Relaxed surfaces of Ni3P2O8 (P21/c)

Miller indices refer to the conventional cell with roughly a = 5.8 Å, b = 4.7 Å, c = 10.1 Å, beta = 91.1°. A slab's termination, or an adsorbate's site, needn't be the most stable one. Unless it was free, the lattice is the bulk crystal's, which may come from another functional.

A (100) slab (12 Ni, 32 O and 8 P atoms, net moment 8 μB), relaxed in r2SCAN+U:
52
Lattice="4.7051 0 0 0 10.1193 0 0 0 25.0467" pbc="T T F"
O 0.888 3.129 7.048
O 1.465 8.188 7.048
O 1.524 0.434 8.118
P 0.32 4.028 8.112
O 0.828 5.493 8.118
P 2.033 9.087 8.112
Ni 2.312 2.29 8.24
O 3.493 3.983 8.235
Ni 0.041 7.349 8.24
O 3.565 9.043 8.235
O 1.061 3.456 9.447
O 1.292 8.516 9.447
Ni 0.04 0.009 9.577
Ni 2.313 5.068 9.577
O 3.468 1.645 9.804
O 3.589 6.705 9.804
O 1.219 1.053 10.944
O 1.133 6.112 10.944
O 3.767 4.6 11.023
O 3.291 9.659 11.023
P 2.739 0.977 11.059
Ni 0.056 2.812 11.118
P 4.319 6.036 11.059
Ni 2.296 7.871 11.118
O 3.304 1.791 12.229
O 3.754 6.851 12.229
O 0.952 3.376 12.819
O 1.401 8.436 12.819
Ni 2.408 2.357 13.932
Ni 4.65 7.417 13.932
O 1.414 0.568 14.021
P 0.387 4.192 13.989
O 0.939 5.627 14.021
P 1.966 9.252 13.989
O 3.572 4.115 14.103
O 3.485 9.175 14.103
O 1.115 3.525 15.245
O 1.237 8.585 15.245
Ni 4.663 0.102 15.467
Ni 2.394 5.162 15.467
O 3.412 1.713 15.6
O 3.646 6.773 15.6
O 1.138 1.185 16.812
Ni 4.662 2.879 16.807
O 1.215 6.245 16.812
Ni 2.396 7.939 16.807
P 2.67 1.141 16.935
O 3.877 4.736 16.929
P 4.387 6.201 16.935
O 3.18 9.795 16.929
O 3.238 2.041 17.999
O 3.82 7.101 17.999

A (102) slab (18 Ni, 48 O and 12 P atoms, net moment 12 μB), relaxed in r2SCAN+U:
78
Lattice="4.7051 0 0 0 15.5849 0 0 0 24.123" pbc="T T F"
O 0.888 2.578 6.951
O 1.465 10.37 6.951
O 3.472 4.778 7.219
O 3.586 12.571 7.219
Ni 2.273 6.336 7.592
Ni 0.08 14.129 7.592
O 0.965 0.188 7.819
O 1.388 7.98 7.819
P 0.363 1.619 7.982
P 1.99 9.411 7.982
O 3.543 1.565 8.106
O 3.515 9.357 8.106
Ni 2.332 3.295 8.175
Ni 0.021 11.088 8.175
O 1.082 5.019 8.406
O 1.271 12.811 8.406
P 4.267 5.067 8.533
P 2.79 12.859 8.533
O 3.761 6.496 8.881
O 3.297 14.289 8.881
O 1.083 2.069 9.35
O 1.269 9.862 9.35
Ni 2.389 0.412 9.407
Ni 4.669 8.205 9.407
O 3.753 4.017 9.532
O 3.304 11.809 9.532
O 0.93 7.038 10.781
O 1.422 14.831 10.781
Ni 0.067 2.964 10.946
Ni 2.285 10.757 10.946
O 3.457 1.255 10.965
O 3.601 9.047 10.965
O 0.95 4.635 11.644
O 1.403 12.428 11.644
P 0.376 6.044 11.826
P 1.977 13.837 11.826
O 3.561 6.078 11.942
O 3.496 13.871 11.942
Ni 0 0 12.059
Ni 2.352 7.793 12.059
O 1.209 1.714 12.18
O 1.143 9.506 12.18
P 2.729 1.749 12.296
P 4.329 9.541 12.296
O 3.302 3.158 12.479
O 3.756 10.95 12.479
Ni 2.418 4.832 13.177
O 1.103 6.54 13.157
Ni 4.639 12.624 13.177
O 1.249 14.333 13.157
O 3.284 0.752 13.339
O 3.774 8.544 13.339
O 1.401 3.771 14.589
O 0.951 11.563 14.589
Ni 0.036 7.382 14.716
Ni 2.316 15.175 14.716
O 3.434 5.725 14.772
O 3.624 13.518 14.772
O 1.409 1.295 15.245
O 0.944 9.087 15.245
P 1.915 2.725 15.59
P 0.438 10.518 15.59
O 3.434 2.774 15.718
O 3.624 10.566 15.718
Ni 4.683 4.497 15.944
Ni 2.375 12.289 15.944
O 1.188 6.227 16.017
O 1.164 14.019 16.017
P 2.714 6.174 16.14
P 4.344 13.967 16.14
O 3.315 7.605 16.304
O 3.742 15.397 16.304
Ni 4.625 1.458 16.533
Ni 2.432 9.25 16.533
O 1.12 3.016 16.905
O 1.233 10.808 16.905
O 3.24 5.214 17.169
O 3.818 13.006 17.169

A (101) slab (18 Ni, 48 O and 12 P atoms, net moment 12 μB), relaxed in r2SCAN+U:
78
Lattice="4.7051 0 0 0 11.7739 0 0 0 29.4325" pbc="T T F"
O 1.494 11.334 6.939
O 1.491 8.738 7.228
P 2.02 10.1 7.635
O 3.558 10.114 7.78
O 3.611 1.68 7.89
Ni 0.061 11.714 8.302
Ni 0.025 8.717 8.609
Ni 0.097 3.029 8.723
O 1.295 1.54 9.074
O 1.283 10.256 9.119
P 2.813 1.535 9.223
O 0.935 4.548 9.511
O 0.855 7.073 9.47
O 3.327 0.249 9.875
O 3.301 2.809 9.995
P 0.328 5.813 10.157
O 3.512 5.765 10.252
O 3.583 8.892 10.33
Ni 2.284 10.559 10.838
Ni 2.317 7.385 10.946
Ni 2.374 4.201 11.08
O 1.059 5.834 11.57
O 1.127 8.943 11.632
P 4.311 8.945 11.744
O 1.396 2.681 12.009
O 1.386 0.124 12.067
O 3.761 7.661 12.413
O 3.734 10.222 12.363
P 1.949 1.405 12.687
O 3.469 1.406 12.805
O 3.42 4.52 12.826
Ni 0.026 6.161 13.382
Ni 4.667 2.981 13.468
Ni 4.613 11.582 13.538
O 1.214 1.451 14.103
O 1.165 4.574 14.12
P 2.685 4.563 14.244
O 0.869 10.054 14.508
O 0.912 7.5 14.579
O 3.223 3.289 14.922
O 3.265 5.845 14.854
P 0.332 8.782 15.188
O 3.566 0.121 15.329
O 3.517 8.77 15.312
Ni 2.26 1.766 15.896
Ni 2.315 10.366 15.959
Ni 2.377 7.188 16.052
O 1.117 0.165 16.627
O 1.067 8.826 16.606
P 4.301 0.166 16.745
O 1.409 5.68 17.015
O 1.382 3.122 17.073
O 3.739 1.447 17.366
O 3.748 10.662 17.42
P 1.959 4.401 17.689
O 3.48 4.402 17.8
O 3.412 7.512 17.862
Ni 0.022 9.146 18.354
Ni 4.669 5.96 18.482
Ni 4.638 2.787 18.595
O 1.232 4.457 19.103
O 1.16 7.579 19.18
P 2.681 7.532 19.276
O 0.948 10.534 19.44
O 0.976 1.318 19.555
O 3.287 8.798 19.921
O 3.209 6.272 19.961
P 0.461 0.035 20.211
O 3.64 3.093 20.313
O 3.648 0.03 20.359
Ni 2.45 10.317 20.712
Ni 2.379 4.628 20.823
Ni 2.415 1.632 21.127
O 1.259 11.666 21.544
O 1.208 3.232 21.654
P 4.374 3.246 21.797
O 3.844 4.607 22.206
O 3.849 2.01 22.491
